Relaxed structures from a DFT study of gaseous Ga(NH2)2; name: diamidogallium

They can include metastable forms and fragments. An ion may have rearranged or come apart. Learned potentials proposed many of the starting structures.

The neutral form of Ga(NH2)2 (1 Ga, 4 H and 2 N atoms, doublet), relaxed in ωB97X-D3(BJ):
7
pbc="F F F"
Ga 0.222 -0.934 0.147
N 1.292 0.193 -0.853
H 2.068 -0.186 -1.374
H 0.848 0.933 -1.38
N -1.301 -0.157 0.847
H -1.865 -0.668 1.508
H -1.264 0.82 1.105

The cation of Ga(NH2)2 (1 Ga, 4 H and 2 N atoms, charge +1, singlet), relaxed in ωB97X-D3(BJ):
7
pbc="F F F"
Ga 0.001 -0.003 0.001
N 1.301 0.048 -1.149
H 2.194 -0.394 -0.989
H 1.236 0.533 -2.032
N -1.299 -0.054 1.151
H -1.999 -0.781 1.157
H -1.434 0.651 1.861

The anion of Ga(NH2)2 (1 Ga, 4 H and 2 N atoms, charge -1, singlet), relaxed in ωB97X-D3(BJ):
7
pbc="F F F"
Ga 0.285 -1.261 0.168
N 1.265 0.214 -0.654
H 2.006 -0.021 -1.303
H 0.73 0.985 -1.043
N -1.271 -0.185 0.65
H -1.879 -0.541 1.378
H -1.135 0.809 0.804
